Relaxed crystal structures

Sr8PbZn15O24 (Pmm2), relaxed in HSE06:
{"group": "Pmm2", "cell": {"a": 6.682, "b": 8.637, "c": 10.616}, "sites": [["Sr", "1a", 0, 0, 0.9905], ["Sr", "1b", 0, 0.5, -0.0051], ["Sr", "1c", 0.5, 0, -0.012], ["Sr", "1d", 0.5, 0.5, -0.0094], ["Sr", "4i", 0.252, 0.2549, 0.5016], ["Pb", "1a", 0, 0, 0.3075], ["Zn", "1b", 0, 0.5, 0.3045], ["Zn", "1c", 0.5, 0, 0.3036], ["Zn", "1d", 0.5, 0.5, 0.3073], ["Zn", "1a", 0, 0, 0.6979], ["Zn", "1b", 0, 0.5, 0.6853], ["Zn", "1c", 0.5, 0, 0.6816], ["Zn", "1d", 0.5, 0.5, 0.6837], ["Zn", "4i", 0.251, 0.2522, 0.8072], ["Zn", "4i", 0.2605, 0.2574, 0.1776], ["O", "4i", 0.2489, 0.2557, -0.008], ["O", "1a", 0, 0, 0.5216], ["O", "1b", 0, 0.5, 0.4968], ["O", "1c", 0.5, 0, 0.4928], ["O", "1d", 0.5, 0.5, 0.4963], ["O", "2e", 0.2724, 0, 0.1741], ["O", "2e", 0.2525, 0, 0.7998], ["O", "2f", 0.2617, 0.5, 0.189], ["O", "2f", 0.2552, 0.5, 0.7934], ["O", "2g", 0, 0.271, 0.2858], ["O", "2g", 0, 0.2565, 0.6989], ["O", "2h", 0.5, 0.2496, 0.2987], ["O", "2h", 0.5, 0.2472, 0.692]]}

Tl2Sr11Zn23O36 (Pm), relaxed in HSE06:
{"group": "Pm", "cell": {"a": 10.064, "b": 8.61, "c": 10.485, "beta": 89.99}, "sites": [["Tl", "1a", -0.0026, 0, -0.0023], ["Sr", "1a", 0.3299, 0, -0.0015], ["Sr", "1a", 0.6713, 0, -0.0023], ["Sr", "1b", -0.0019, 0.5, -0.0027], ["Sr", "1b", 0.3333, 0.5, 0.9937], ["Sr", "1b", 0.6674, 0.5, -0.0024], ["Sr", "2c", 0.1632, 0.2366, 0.5061], ["Sr", "2c", 0.5036, 0.2479, 0.506], ["Sr", "2c", 0.8329, 0.2506, 0.5004], ["Zn", "1a", -0.004, 0, 0.3101], ["Zn", "1a", 0.3373, 0, 0.3142], ["Zn", "1a", 0.6639, 0, 0.315], ["Zn", "1b", -0.0046, 0.5, 0.313], ["Tl", "1b", 0.3299, 0.5, 0.311], ["Zn", "1b", 0.6699, 0.5, 0.3118], ["Zn", "1a", -0.0027, 0, 0.6927], ["Zn", "1a", 0.338, 0, 0.6882], ["Zn", "1a", 0.6644, 0, 0.6873], ["Zn", "1b", 0.0013, 0.5, 0.6872], ["Zn", "1b", 0.3326, 0.5, 0.6963], ["Zn", "1b", 0.6671, 0.5, 0.6887], ["Zn", "2c", 0.1584, 0.2391, 0.1827], ["Zn", "2c", 0.5061, 0.2438, 0.1844], ["Zn", "2c", 0.8317, 0.2481, 0.1867], ["Zn", "2c", 0.1662, 0.2464, 0.8132], ["Zn", "2c", 0.5008, 0.2492, 0.8128], ["Zn", "2c", 0.8327, 0.2496, 0.8123], ["O", "2c", 0.1821, 0.2624, -0.0007], ["O", "2c", 0.5018, 0.2403, -0.0008], ["O", "2c", 0.8222, 0.2653, -0.0004], ["O", "1a", 0.0019, 0, 0.5012], ["O", "1a", 0.3352, 0, 0.5006], ["O", "1a", 0.6646, 0, 0.501], ["O", "1b", 0.0071, 0.5, 0.4993], ["O", "1b", 0.3449, 0.5, 0.5105], ["O", "1b", 0.6702, 0.5, 0.4999], ["O", "1a", 0.1727, 0, 0.2097], ["O", "1a", 0.5, 0, 0.2028], ["O", "1a", 0.8246, 0, 0.2064], ["O", "1a", 0.1728, 0, 0.7909], ["O", "1a", 0.5008, 0, 0.7977], ["O", "1a", 0.8259, 0, 0.7945], ["O", "1b", 0.1534, 0.5, 0.1934], ["O", "1b", 0.5072, 0.5, 0.1888], ["O", "1b", 0.8341, 0.5, 0.2025], ["O", "1b", 0.1641, 0.5, 0.7994], ["O", "1b", 0.501, 0.5, 0.8047], ["O", "1b", 0.8355, 0.5, 0.7953], ["O", "2c", -0.0014, 0.2468, 0.3003], ["O", "2c", 0.3335, 0.2466, 0.2982], ["O", "2c", 0.6644, 0.2527, 0.303], ["O", "2c", -0.0003, 0.2477, 0.6999], ["O", "2c", 0.3343, 0.2522, 0.6998], ["O", "2c", 0.6655, 0.2526, 0.6979]]}

Sr8Zn15PdO24 (Pm), relaxed in HSE06:
{"group": "Pm", "cell": {"a": 6.699, "b": 8.523, "c": 10.469, "beta": 90.07}, "sites": [["Sr", "1a", 0.0215, 0, 0.0028], ["Sr", "1b", 0, 0.5, 0], ["Sr", "1a", 0.5205, 0, -0.0071], ["Sr", "1b", 0.4963, 0.5, -0.0009], ["Sr", "2c", 0.2647, 0.2485, 0.4997], ["Sr", "2c", 0.7583, 0.2564, 0.5028], ["Pd", "1a", 0.965, 0, 0.3276], ["Zn", "1b", 0.0069, 0.5, 0.3141], ["Zn", "1a", 0.5175, 0, 0.3095], ["Zn", "1b", 0.5041, 0.5, 0.3122], ["Zn", "1a", 0.0149, 0, 0.6904], ["Zn", "1b", 0.0121, 0.5, 0.6877], ["Zn", "1a", 0.5131, 0, 0.6863], ["Zn", "1b", 0.5091, 0.5, 0.6885], ["Zn", "2c", 0.2569, 0.2501, 0.8121], ["Zn", "2c", 0.7591, 0.2508, 0.811], ["Zn", "2c", 0.2552, 0.2386, 0.1887], ["Zn", "2c", 0.7502, 0.2525, 0.1852], ["O", "2c", 0.2367, 0.2601, 0.0002], ["O", "2c", 0.7392, 0.2592, -0.0018], ["O", "1a", 0.0783, 0, 0.507], ["O", "1b", 0.0191, 0.5, 0.4987], ["O", "1a", 0.5438, 0, 0.4986], ["O", "1b", 0.523, 0.5, 0.5006], ["O", "1a", 0.2995, 0, 0.1778], ["O", "1a", 0.7691, 0, 0.1797], ["O", "1a", 0.2649, 0, 0.8036], ["O", "1a", 0.7664, 0, 0.8002], ["O", "1b", 0.2491, 0.5, 0.2068], ["O", "1b", 0.7624, 0.5, 0.2043], ["O", "1b", 0.2614, 0.5, 0.798], ["O", "1b", 0.7605, 0.5, 0.7963], ["O", "2c", 0.9953, 0.2378, 0.3068], ["O", "2c", 0.0079, 0.2501, 0.698], ["O", "2c", 0.5064, 0.2511, 0.3006], ["O", "2c", 0.5069, 0.2481, 0.6994]]}

Sr8Zn15PdO24 (Pmm2), no spin, relaxed in HSE06:
{"group": "Pmm2", "cell": {"a": 6.672, "b": 8.473, "c": 10.56}, "sites": [["Sr", "1a", 0, 0, 0.9961], ["Sr", "1b", 0, 0.5, -0.0075], ["Sr", "1c", 0.5, 0, -0.0131], ["Sr", "1d", 0.5, 0.5, -0.0095], ["Sr", "4i", 0.2505, 0.245, 0.4942], ["Pd", "1a", 0, 0, 0.3124], ["Zn", "1b", 0, 0.5, 0.3088], ["Zn", "1c", 0.5, 0, 0.2986], ["Zn", "1d", 0.5, 0.5, 0.3071], ["Zn", "1a", 0, 0, 0.691], ["Zn", "1b", 0, 0.5, 0.6799], ["Zn", "1c", 0.5, 0, 0.6808], ["Zn", "1d", 0.5, 0.5, 0.6787], ["Zn", "4i", 0.2502, 0.2519, 0.8049], ["Zn", "4i", 0.2532, 0.2476, 0.179], ["O", "4i", 0.249, 0.2604, -0.0079], ["O", "1a", 0, 0, 0.5072], ["O", "1b", 0, 0.5, 0.4917], ["O", "1c", 0.5, 0, 0.4903], ["O", "1d", 0.5, 0.5, 0.4931], ["O", "2e", 0.2641, 0, 0.1704], ["O", "2e", 0.2507, 0, 0.7976], ["O", "2f", 0.2432, 0.5, 0.1993], ["O", "2f", 0.2527, 0.5, 0.7902], ["O", "2g", 0, 0.2372, 0.2987], ["O", "2g", 0, 0.2516, 0.6931], ["O", "2h", 0.5, 0.2491, 0.2933], ["O", "2h", 0.5, 0.2464, 0.6911]]}

TlSr5Zn12O18 (Pm), relaxed in HSE06:
{"group": "Pm", "cell": {"a": 8.545, "b": 10.433, "c": 10.079, "beta": 90.05}, "sites": [["Tl", "1a", 0, 0, 0], ["Tl", "1b", 0.2699, 0.5, 0.4882], ["Sr", "1a", 0.0069, 0, 0.3249], ["Sr", "1a", 0.0109, 0, 0.6681], ["Sr", "1a", 0.5036, 0, 0.326], ["Sr", "1a", 0.5045, 0, 0.6519], ["Sr", "1a", 0.5113, 0, 0.9792], ["Sr", "1b", 0.2485, 0.5, 0.823], ["Sr", "1b", 0.2578, 0.5, 0.1609], ["Sr", "1b", 0.7472, 0.5, 0.4902], ["Sr", "1b", 0.7546, 0.5, 0.1587], ["Sr", "1b", 0.7579, 0.5, 0.8286], ["Zn", "2c", 0.0051, 0.3111, 0.9974], ["Zn", "2c", 0.0086, 0.3144, 0.3276], ["Zn", "2c", 0.0085, 0.3188, 0.6424], ["Zn", "2c", 0.253, 0.1866, 0.152], ["Zn", "2c", 0.2547, 0.1826, 0.8338], ["Zn", "2c", 0.2565, 0.1896, 0.4912], ["Zn", "2c", 0.5012, 0.3129, 0.6638], ["Zn", "2c", 0.5043, 0.3099, 0.3238], ["Zn", "2c", 0.5058, 0.3126, 0.994], ["Zn", "2c", 0.7554, 0.1865, 0.4917], ["Zn", "2c", 0.757, 0.1857, 0.8272], ["Zn", "2c", 0.7575, 0.19, 0.1565], ["O", "1a", 0.2238, 0, 0.1198], ["O", "1a", 0.2618, 0, 0.4682], ["O", "1a", 0.2774, 0, 0.8019], ["O", "1a", 0.7366, 0, 0.7997], ["O", "1a", 0.7483, 0, 0.4645], ["O", "1a", 0.7831, 0, 0.1219], ["O", "1b", 0.0104, 0.5, 0.9905], ["O", "1b", 0.5009, 0.5, 0], ["O", "1b", 0.5171, 0.5, 0.3158], ["O", "1b", 0.5227, 0.5, 0.6711], ["O", "1b", 0.9884, 0.5, 0.3186], ["O", "1b", 0.9893, 0.5, 0.6738], ["O", "2c", 0.0026, 0.2043, 0.165], ["O", "2c", 0.0042, 0.1651, 0.8597], ["O", "2c", 0.0086, 0.1963, 0.4882], ["O", "2c", 0.24, 0.2883, 0.6701], ["O", "2c", 0.2555, 0.3015, 0.9923], ["O", "2c", 0.2612, 0.2915, 0.3167], ["O", "2c", 0.5029, 0.2055, 0.4995], ["O", "2c", 0.5079, 0.1848, 0.1567], ["O", "2c", 0.5081, 0.2064, 0.8275], ["O", "2c", 0.7492, 0.2959, 0.3262], ["O", "2c", 0.7558, 0.3035, 0.9919], ["O", "2c", 0.7717, 0.2915, 0.6602]]}

TlSr5Zn12O18 (Pm), relaxed in HSEsol:
{"group": "Pm", "cell": {"a": 8.45, "b": 10.326, "c": 9.948, "beta": 90.03}, "sites": [["Tl", "1a", -0.0004, 0, -0.0028], ["Tl", "1b", 0.2681, 0.5, 0.489], ["Sr", "1a", 0.0067, 0, 0.3234], ["Sr", "1a", 0.0113, 0, 0.6652], ["Sr", "1a", 0.5036, 0, 0.3265], ["Sr", "1a", 0.5047, 0, 0.6523], ["Sr", "1a", 0.511, 0, 0.9797], ["Sr", "1b", 0.2509, 0.5, 0.8229], ["Sr", "1b", 0.2568, 0.5, 0.1618], ["Sr", "1b", 0.7487, 0.5, 0.4911], ["Sr", "1b", 0.7551, 0.5, 0.1589], ["Sr", "1b", 0.7566, 0.5, 0.8293], ["Zn", "2c", 0.0052, 0.3116, 0.9969], ["Zn", "2c", 0.0085, 0.3141, 0.3278], ["Zn", "2c", 0.0085, 0.3179, 0.6456], ["Zn", "2c", 0.2531, 0.1862, 0.1518], ["Zn", "2c", 0.2551, 0.1829, 0.8337], ["Zn", "2c", 0.2563, 0.1898, 0.4914], ["Zn", "2c", 0.5017, 0.3129, 0.6631], ["Zn", "2c", 0.5042, 0.3102, 0.3239], ["Zn", "2c", 0.5057, 0.3124, 0.9943], ["Zn", "2c", 0.7556, 0.1867, 0.4917], ["Zn", "2c", 0.7567, 0.1861, 0.8268], ["Zn", "2c", 0.7573, 0.1897, 0.1564], ["O", "1a", 0.2248, 0, 0.1178], ["O", "1a", 0.2605, 0, 0.4691], ["O", "1a", 0.2752, 0, 0.8024], ["O", "1a", 0.7394, 0, 0.8005], ["O", "1a", 0.7494, 0, 0.4652], ["O", "1a", 0.7822, 0, 0.1212], ["O", "1b", 0.0098, 0.5, 0.9921], ["O", "1b", 0.5014, 0.5, -0.0007], ["O", "1b", 0.5167, 0.5, 0.3158], ["O", "1b", 0.5213, 0.5, 0.6716], ["O", "1b", 0.9893, 0.5, 0.3187], ["O", "1b", 0.9904, 0.5, 0.6756], ["O", "2c", 0.0029, 0.2028, 0.164], ["O", "2c", 0.0043, 0.1675, 0.8568], ["O", "2c", 0.0078, 0.1963, 0.4895], ["O", "2c", 0.2418, 0.2887, 0.6695], ["O", "2c", 0.2558, 0.3022, 0.9922], ["O", "2c", 0.2601, 0.2914, 0.3169], ["O", "2c", 0.5035, 0.2045, 0.4984], ["O", "2c", 0.5076, 0.1852, 0.1572], ["O", "2c", 0.508, 0.2049, 0.8274], ["O", "2c", 0.7504, 0.2965, 0.3257], ["O", "2c", 0.7555, 0.3034, 0.9919], ["O", "2c", 0.7695, 0.2934, 0.66]]}

Tl2Sr11Zn23O36 (P1), relaxed in HSE06:
{"group": "P1", "cell": {"a": 6.718, "b": 8.663, "c": 15.843, "alpha": 82.14, "beta": 84.26, "gamma": 90}, "sites": [["Tl", "1a", 0.0055, 0.0004, -0.0016], ["Sr", "1a", 0.5056, 0.0004, -0.0008], ["Sr", "1a", 0.0016, 0.5, 0.0005], ["Sr", "1a", 0.501, 0.5004, -0.0018], ["O", "1a", 0.2627, 0.2646, 0.0002], ["O", "1a", 0.7325, 0.2633, 0.0003], ["O", "1a", 0.2627, 0.7353, 0.0001], ["O", "1a", 0.7322, 0.7364, 0.0005], ["Zn", "1a", 0.2252, 0.2207, 0.1243], ["Zn", "1a", 0.724, 0.2208, 0.1242], ["Zn", "1a", 0.2253, 0.7172, 0.1242], ["Zn", "1a", 0.7239, 0.7171, 0.1243], ["O", "1a", 0.229, 0.9653, 0.1387], ["O", "1a", 0.7098, 0.9652, 0.1395], ["O", "1a", 0.2262, 0.4659, 0.1365], ["O", "1a", 0.7352, 0.4657, 0.137], ["O", "1a", 0.9545, 0.1977, 0.2015], ["O", "1a", 0.4532, 0.2024, 0.2035], ["O", "1a", 0.9545, 0.7016, 0.2014], ["O", "1a", 0.4531, 0.6958, 0.2036], ["Zn", "1a", 0.9552, 0.95, 0.2], ["Zn", "1a", 0.4525, 0.948, 0.2082], ["Zn", "1a", 0.9641, 0.447, 0.2123], ["Zn", "1a", 0.4634, 0.4484, 0.2065], ["Sr", "1a", 0.1666, 0.1477, 0.3278], ["Sr", "1a", 0.6752, 0.1481, 0.3273], ["Sr", "1a", 0.1667, 0.6885, 0.3277], ["Sr", "1a", 0.6752, 0.6882, 0.3275], ["O", "1a", 0.5333, 0.418, 0.3277], ["O", "1a", 1.0213, 0.4162, 0.3357], ["O", "1a", 0.4278, 0.9162, 0.3353], ["O", "1a", 0.9277, 0.917, 0.332], ["Tl", "1a", 0.3802, 0.3876, 0.45], ["Zn", "1a", 0.891, 0.3868, 0.4533], ["Zn", "1a", 0.3845, 0.8846, 0.4616], ["Zn", "1a", 0.8845, 0.8851, 0.4593], ["O", "1a", 0.3765, 0.1273, 0.467], ["O", "1a", 0.8813, 0.1333, 0.4635], ["O", "1a", 0.3771, 0.6393, 0.4672], ["O", "1a", 0.8807, 0.635, 0.4637], ["O", "1a", 0.1108, 0.366, 0.5378], ["O", "1a", 0.6314, 0.3666, 0.5333], ["O", "1a", 0.115, 0.8664, 0.5332], ["O", "1a", 0.6186, 0.867, 0.5325], ["Zn", "1a", 0.1038, 0.109, 0.5432], ["Zn", "1a", 0.6202, 0.1127, 0.5408], ["Zn", "1a", 0.1039, 0.6195, 0.5428], ["Zn", "1a", 0.6201, 0.6167, 0.5417], ["Sr", "1a", 0.3295, 0.3324, 0.6725], ["Sr", "1a", 0.8297, 0.3324, 0.6706], ["Sr", "1a", 0.3297, 0.832, 0.6707], ["Sr", "1a", 0.8294, 0.8319, 0.6721], ["O", "1a", 0.0735, 0.0815, 0.667], ["O", "1a", 0.5744, 0.0843, 0.6642], ["O", "1a", 0.0744, 0.5851, 0.6669], ["O", "1a", 0.5753, 0.5834, 0.6652], ["Zn", "1a", 0.0497, 0.051, 0.7952], ["Zn", "1a", 0.5515, 0.0527, 0.7892], ["Zn", "1a", 0.0503, 0.552, 0.7934], ["Zn", "1a", 0.5513, 0.5519, 0.7927], ["O", "1a", 0.0498, 0.2981, 0.7997], ["O", "1a", 0.5499, 0.304, 0.7978], ["O", "1a", 0.0491, 0.8019, 0.8004], ["O", "1a", 0.5501, 0.7972, 0.7977], ["O", "1a", 0.2939, 0.0348, 0.8614], ["O", "1a", 0.7748, 0.0348, 0.8613], ["O", "1a", 0.2824, 0.5339, 0.8638], ["O", "1a", 0.7861, 0.5338, 0.8645], ["Zn", "1a", 0.2817, 0.2793, 0.8759], ["Zn", "1a", 0.7811, 0.2793, 0.8758], ["Zn", "1a", 0.2819, 0.7829, 0.8757], ["Zn", "1a", 0.7808, 0.7829, 0.8761]]}

Tl2Sr11Zn23O36 (P1), no spin, relaxed in HSE06:
{"group": "P1", "cell": {"a": 7.976, "b": 7.976, "c": 15.969, "alpha": 80.9, "beta": 89.27, "gamma": 65.29}, "sites": [["Tl", "1a", 0.0002, -0.0002, -0.0009], ["Sr", "1a", 0.2458, 0.2456, -0.0011], ["Sr", "1a", 0.5003, 0.5005, -0.0006], ["Sr", "1a", 0.754, 0.7547, -0.0018], ["O", "1a", 0.8655, 0.4017, 0.0001], ["O", "1a", 0.1389, 0.5966, 0], ["O", "1a", 0.4021, 0.8654, -0.0002], ["O", "1a", 0.5974, 0.1388, 0], ["Zn", "1a", 0.8942, 0.3266, 0.1231], ["Zn", "1a", 0.14, 0.5795, 0.1232], ["Zn", "1a", 0.3886, 0.8322, 0.1231], ["Zn", "1a", 0.6415, 0.0782, 0.1231], ["O", "1a", 0.1485, 0.0784, 0.1387], ["O", "1a", 0.3961, 0.3264, 0.1387], ["O", "1a", 0.6402, 0.5728, 0.1352], ["O", "1a", 0.8877, 0.8197, 0.1353], ["O", "1a", 0.7799, 0.1716, 0.2001], ["O", "1a", 0.0264, 0.4242, 0.2019], ["O", "1a", 0.2719, 0.6793, 0.2001], ["O", "1a", 0.5257, 0.9251, 0.202], ["Zn", "1a", 0.0249, 0.9232, 0.2026], ["Zn", "1a", 0.2807, 0.1765, 0.2076], ["Zn", "1a", 0.5292, 0.4252, 0.2074], ["Zn", "1a", 0.7731, 0.6712, 0.2034], ["Sr", "1a", 0.9296, 0.2386, 0.3269], ["Sr", "1a", 0.1745, 0.5014, 0.3267], ["Sr", "1a", 0.402, 0.7661, 0.327], ["Sr", "1a", 0.6652, 0.0107, 0.3267], ["O", "1a", 0.0474, 0.8813, 0.3325], ["O", "1a", 0.2968, 0.1295, 0.335], ["O", "1a", 0.5494, 0.3819, 0.3333], ["O", "1a", 0.8034, 0.6382, 0.3278], ["Zn", "1a", 0.0588, 0.8299, 0.4576], ["Zn", "1a", 0.308, 0.0782, 0.4598], ["Zn", "1a", 0.5558, 0.3264, 0.4575], ["Tl", "1a", 0.8054, 0.5751, 0.4598], ["O", "1a", 0.8074, 0.074, 0.4653], ["O", "1a", 0.0619, 0.3168, 0.4699], ["O", "1a", 0.3073, 0.575, 0.4649], ["O", "1a", 0.5517, 0.8267, 0.4693], ["O", "1a", 0.1919, 0.9254, 0.533], ["O", "1a", 0.442, 0.1755, 0.5326], ["O", "1a", 0.6847, 0.4139, 0.5407], ["O", "1a", 0.9498, 0.6799, 0.5386], ["Zn", "1a", 0.9445, 0.1576, 0.5445], ["Zn", "1a", 0.2037, 0.4196, 0.5433], ["Zn", "1a", 0.4302, 0.6721, 0.5446], ["Zn", "1a", 0.6902, 0.9305, 0.5433], ["Sr", "1a", 0.0802, 0.7492, 0.673], ["Sr", "1a", 0.3303, 0.9996, 0.671], ["Sr", "1a", 0.5859, 0.2436, 0.6728], ["Sr", "1a", 0.8374, 0.4914, 0.6753], ["O", "1a", 0.959, 0.1193, 0.6682], ["O", "1a", 0.2084, 0.371, 0.6661], ["O", "1a", 0.4532, 0.6252, 0.6678], ["O", "1a", 0.704, 0.8746, 0.6661], ["Zn", "1a", 0.9748, 0.0741, 0.7968], ["Zn", "1a", 0.2279, 0.3296, 0.7917], ["Zn", "1a", 0.4726, 0.5779, 0.7929], ["Zn", "1a", 0.7194, 0.8249, 0.7918], ["O", "1a", 0.2214, 0.8274, 0.8014], ["O", "1a", 0.4745, 0.0742, 0.7987], ["O", "1a", 0.7284, 0.3205, 0.8001], ["O", "1a", 0.9742, 0.5754, 0.7979], ["O", "1a", 0.852, 0.9202, 0.863], ["O", "1a", 0.1123, 0.1827, 0.8622], ["O", "1a", 0.3596, 0.4273, 0.8629], ["O", "1a", 0.607, 0.6729, 0.8634], ["Zn", "1a", 0.1078, 0.6715, 0.8764], ["Zn", "1a", 0.3578, 0.9233, 0.8762], ["Zn", "1a", 0.6105, 0.1695, 0.8763], ["Zn", "1a", 0.8617, 0.4193, 0.8765]]}

Sr11HgZn24O36 (P2/m), relaxed in HSE06:
{"group": "P2/m", "cell": {"a": 8.549, "b": 10.429, "c": 9.992, "beta": 90.4}, "sites": [["Sr", "1a", 0, 0, 0], ["Sr", "2m", 0.0159, 0, 0.3397], ["Sr", "2m", 0.4971, 0, 0.3282], ["Sr", "2n", 0.2438, 0.5, 0.5001], ["Sr", "2n", 0.2504, 0.5, 0.1676], ["Sr", "2n", 0.2503, 0.5, 0.834], ["Hg", "1d", 0.5, 0, 0], ["Zn", "2i", 0, 0.3094, 0], ["Zn", "2j", 0.5, 0.3117, 0], ["Zn", "4o", 0.0013, 0.3094, 0.6691], ["Zn", "4o", 0.2499, 0.1885, 0.5038], ["Zn", "4o", 0.2546, 0.1865, 0.1671], ["Zn", "4o", 0.2564, 0.1894, 0.838], ["Zn", "4o", 0.4986, 0.3141, 0.3377], ["O", "1b", 0, 0.5, 0], ["O", "1e", 0.5, 0.5, 0], ["O", "2k", 0, 0.1979, 0.5], ["O", "2l", 0.5, 0.1978, 0.5], ["O", "2m", 0.2455, 0, 0.1898], ["O", "2m", 0.2479, 0, 0.5189], ["O", "2m", 0.293, 0, 0.8741], ["O", "2n", 0.0001, 0.5, 0.332], ["O", "2n", 0.4954, 0.5, 0.337], ["O", "4o", 0.0105, 0.1893, 0.8337], ["O", "4o", 0.2447, 0.2985, 0.3346], ["O", "4o", 0.2462, 0.3017, 0.0049], ["O", "4o", 0.2491, 0.3026, 0.6686], ["O", "4o", 0.4994, 0.2095, 0.1709]]}

Sr7HgZn16O24 (P2/m), relaxed in HSE06:
{"group": "P2/m", "cell": {"a": 8.531, "b": 10.432, "c": 6.671, "beta": 90.57}, "sites": [["Hg", "1d", 0.5, 0, 0], ["Sr", "1a", 0, 0, 0], ["Sr", "1c", 0, 0, 0.5], ["Sr", "1g", 0.5, 0, 0.5], ["Sr", "2n", 0.2488, 0.5, 0.2513], ["Sr", "2n", 0.2463, 0.5, 0.7511], ["Zn", "2i", 0, 0.3087, 0], ["Zn", "2j", 0.5, 0.3121, 0], ["Zn", "2k", 0, 0.308, 0.5], ["Zn", "2l", 0.5, 0.3156, 0.5], ["Zn", "4o", 0.2539, 0.1853, 0.2538], ["Zn", "4o", 0.2561, 0.1895, 0.759], ["O", "1b", 0, 0.5, 0], ["O", "1e", 0.5, 0.5, 0], ["O", "1f", 0, 0.5, 0.5], ["O", "1h", 0.5, 0.5, 0.5], ["O", "2m", 0.2455, 0, 0.304], ["O", "2m", 0.2887, 0, 0.8201], ["O", "4o", 0.0093, 0.1888, 0.7523], ["O", "4o", 0.5002, 0.2083, 0.2553], ["O", "4o", 0.2464, 0.3011, 0.0094], ["O", "4o", 0.244, 0.2998, 0.5028]]}

Tl2Sr12Zn25O39 (P1), no spin, relaxed in HSE06:
{"group": "P1", "cell": {"a": 7.568, "b": 7.966, "c": 17.969, "alpha": 94.5, "beta": 86.92, "gamma": 66.3}, "sites": [["Tl", "1a", -0.0003, -0.0002, -0.0002], ["Sr", "1a", 0.152, 0.3009, 0.0739], ["Sr", "1a", 0.3065, 0.6132, 0.1506], ["Sr", "1a", 0.4637, 0.9232, 0.2266], ["Sr", "1a", 0.6119, 0.2382, 0.298], ["Sr", "1a", 0.7696, 0.5488, 0.3792], ["Sr", "1a", 0.9356, 0.833, 0.4621], ["Sr", "1a", 0.0841, 0.1469, 0.5417], ["Sr", "1a", 0.2214, 0.4637, 0.6197], ["Sr", "1a", 0.3852, 0.7634, 0.6986], ["Sr", "1a", 0.5374, 0.0755, 0.7722], ["Sr", "1a", 0.6919, 0.387, 0.8499], ["Sr", "1a", 0.8468, 0.6992, 0.9255], ["Zn", "1a", 0.3788, 0.8323, 0.8828], ["Zn", "1a", 0.5455, 0.1383, 0.957], ["Zn", "1a", 0.6948, 0.4478, 0.0344], ["Zn", "1a", 0.8451, 0.757, 0.1086], ["Zn", "1a", 0.9987, 0.0669, 0.1852], ["Zn", "1a", 0.153, 0.3721, 0.2619], ["Zn", "1a", 0.3048, 0.681, 0.3389], ["Zn", "1a", 0.4631, 0.9826, 0.416], ["Tl", "1a", 0.6153, 0.2915, 0.4948], ["Zn", "1a", 0.7692, 0.603, 0.5738], ["Zn", "1a", 0.9242, 0.9048, 0.6525], ["Zn", "1a", 0.0774, 0.2113, 0.7286], ["Zn", "1a", 0.2308, 0.5151, 0.8036], ["Zn", "1a", 0.6206, 0.1676, 0.1162], ["Zn", "1a", 0.4534, 0.8621, 0.0424], ["Zn", "1a", 0.3039, 0.5531, 0.9657], ["Zn", "1a", 0.1545, 0.243, 0.8916], ["Zn", "1a", 0.0015, 0.9328, 0.8148], ["Zn", "1a", 0.8454, 0.6268, 0.7374], ["Zn", "1a", 0.6965, 0.32, 0.6643], ["Zn", "1a", 0.5379, 0.0028, 0.5856], ["Zn", "1a", 0.3824, 0.7156, 0.5054], ["Zn", "1a", 0.2224, 0.3956, 0.4246], ["Zn", "1a", 0.0889, 0.0876, 0.3462], ["Zn", "1a", 0.9242, 0.7893, 0.2724], ["Zn", "1a", 0.7689, 0.485, 0.1963], ["O", "1a", 0.6086, 0.7239, 0.8069], ["O", "1a", 0.7541, 0.0359, 0.8761], ["O", "1a", 0.9147, 0.372, 0.9581], ["O", "1a", 0.0856, 0.6284, 0.0426], ["O", "1a", 0.2457, 0.965, 0.1238], ["O", "1a", 0.3911, 0.2762, 0.1928], ["O", "1a", 0.5465, 0.5775, 0.2729], ["O", "1a", 0.7034, 0.8842, 0.3495], ["O", "1a", 0.8751, 0.1813, 0.4253], ["O", "1a", -0.0025, 0.5041, 0.4998], ["O", "1a", 0.1445, 0.8129, 0.5745], ["O", "1a", 0.3015, 0.1141, 0.6533], ["O", "1a", 0.4552, 0.4199, 0.7282], ["O", "1a", 0.3314, 0.0513, 0.96], ["O", "1a", 0.4866, 0.3496, 0.0373], ["O", "1a", 0.6311, 0.6604, 0.1165], ["O", "1a", 0.7866, 0.9699, 0.1921], ["O", "1a", 0.9426, 0.2744, 0.2718], ["O", "1a", 0.0968, 0.5802, 0.3471], ["O", "1a", 0.2537, 0.8862, 0.4223], ["O", "1a", 0.3821, 0.1969, 0.5007], ["O", "1a", 0.5404, 0.5248, 0.5815], ["O", "1a", 0.7045, 0.8164, 0.6558], ["O", "1a", 0.861, 0.1239, 0.7304], ["O", "1a", 0.0126, 0.4297, 0.8052], ["O", "1a", 0.1702, 0.7294, 0.8799], ["O", "1a", 0.6688, 0.9478, 0.0402], ["O", "1a", 0.5134, 0.65, 0.9625], ["O", "1a", 0.3678, 0.3396, 0.8839], ["O", "1a", 0.2129, 0.0303, 0.8088], ["O", "1a", 0.0597, 0.7224, 0.7288], ["O", "1a", 0.904, 0.4164, 0.6518], ["O", "1a", 0.7465, 0.1072, 0.5805], ["O", "1a", 0.6022, 0.8004, 0.5003], ["O", "1a", 0.4443, 0.4928, 0.4221], ["O", "1a", 0.3043, 0.1791, 0.3439], ["O", "1a", 0.1442, 0.8714, 0.2686], ["O", "1a", 0.9853, 0.5712, 0.1951], ["O", "1a", 0.8284, 0.2705, 0.1207]]}
